Relaxed structures: In0.125Ga0.875As0.0625P0.9375/AlAs0.125P0.875 on AlAs0.125P0.875(001)

Each layer is strained to the substrate's lattice, and an alloy is one quasirandom cell.

Bulk In0.125Ga0.875As0.0625P0.9375, strained in its (001) plane (1 As, 14 Ga, 2 In and 15 P atoms), relaxed in r2SCAN+rVV10:
32
Lattice="7.7626 0 0 0 7.7626 0 0 0 11.0387" pbc="T T T"
Ga 0.015 3.898 0.711
Ga 3.869 3.897 0.713
Ga 3.908 7.742 0.684
Ga 7.736 7.744 0.681
P 5.809 3.882 2.045
P 5.821 0 2.071
P 1.955 3.895 2.066
As 1.941 7.75 2.096
Ga 5.804 1.961 3.425
Ga 5.802 5.803 3.421
Ga 1.959 2.002 3.461
Ga 1.957 5.763 3.46
P 0.002 5.725 4.731
P 3.887 1.947 4.842
P 7.756 2.042 4.755
P 3.873 5.815 4.817
Ga 0.012 3.901 6.189
Ga 3.871 3.898 6.196
Ga 3.859 7.745 6.192
In 0.021 7.751 6.185
P 5.825 3.973 7.501
P 1.941 3.882 7.591
P 5.727 7.666 7.587
P 2.032 0.004 7.678
Ga 1.96 1.959 9.002
In 5.811 1.965 8.98
Ga 1.956 5.807 8.993
Ga 5.804 5.794 8.976
P 7.753 5.814 10.337
P 0.087 1.947 10.424
P 3.8 1.956 10.448
P 3.888 5.799 10.362

A superlattice of the two layers (24 Al, 6 As, 22 Ga, 2 In and 42 P atoms), relaxed in r2SCAN:
96
Lattice="7.7626 0 0 0 7.7626 0 0 0 33.0183" pbc="T T T"
Ga 3.897 3.916 0.696
Ga 7.743 3.882 0.702
Ga 3.927 7.726 0.686
Ga 7.713 7.761 0.662
P 1.954 3.88 2.026
As 1.934 0.004 2.066
P 5.804 3.887 2.066
P 5.824 7.758 2.086
Ga 5.801 1.96 3.433
Ga 1.951 5.761 3.425
Ga 5.809 5.805 3.436
Ga 1.96 2.005 3.451
P 0.014 5.727 4.732
P 3.882 1.947 4.842
P 7.76 2.044 4.754
P 3.861 5.816 4.804
Ga 0.017 3.902 6.189
Ga 3.867 3.901 6.191
Ga 3.856 7.743 6.191
In 0.026 7.753 6.189
P 5.823 3.975 7.499
P 1.944 3.882 7.593
P 5.725 7.666 7.59
P 2.036 0.004 7.685
Ga 1.966 1.963 9.007
In 5.809 1.969 8.987
Ga 1.962 5.804 8.997
Ga 5.802 5.791 8.984
P 7.759 5.812 10.335
P 0.093 1.951 10.425
P 3.887 5.792 10.376
P 3.798 1.966 10.465
Ga 3.905 7.742 11.726
Ga 7.743 7.742 11.713
Ga 0.024 3.902 11.753
Ga 3.861 3.9 11.791
P 5.832 3.884 13.091
As 1.94 7.741 13.143
P 5.826 7.761 13.095
P 1.934 3.905 13.155
Ga 1.937 1.982 14.52
Ga 5.829 1.952 14.452
Ga 5.824 5.811 14.454
Ga 1.941 5.783 14.558
P 3.905 1.957 15.846
P 7.742 1.952 15.853
P 3.913 5.805 15.863
P 7.734 5.81 15.853
Al 3.93 0.004 17.183
Al 3.9 3.877 17.237
Al 7.745 3.887 17.223
Al 7.716 7.756 17.179
P 1.933 3.89 18.578
P 5.83 3.887 18.61
As 1.936 7.754 18.575
P 5.829 7.756 18.592
Al 5.864 1.939 19.946
Al 1.898 1.982 19.965
Al 1.939 5.781 20.001
Al 5.825 5.822 19.978
As 3.885 1.944 21.355
P 7.758 1.944 21.36
P 3.886 5.816 21.354
P 7.758 5.817 21.356
Al 7.757 3.883 22.727
Al 0.001 7.759 22.721
Al 3.885 3.92 22.76
Al 3.879 7.721 22.754
P 1.933 3.887 24.101
P 5.829 3.887 24.099
P 1.933 7.756 24.101
P 5.829 7.756 24.1
Al 1.941 1.94 25.46
Al 5.821 1.946 25.453
Al 1.935 5.822 25.468
Al 5.826 5.815 25.461
P 3.885 1.947 26.822
P 7.757 1.948 26.819
P 3.885 5.814 26.822
P 7.757 5.814 26.817
Al 3.919 -0.001 28.171
Al 0.001 3.888 28.19
Al 3.878 3.881 28.202
Al 7.723 7.755 28.156
P 5.829 3.891 29.549
P 1.931 3.892 29.571
As 1.93 7.753 29.571
P 5.831 7.752 29.563
Al 5.868 1.949 30.896
Al 5.826 5.812 30.939
Al 1.888 1.98 30.955
Al 1.935 5.784 30.997
As 3.899 1.946 32.305
P 7.738 1.955 32.333
P 3.899 5.814 32.319
P 7.742 5.807 32.335
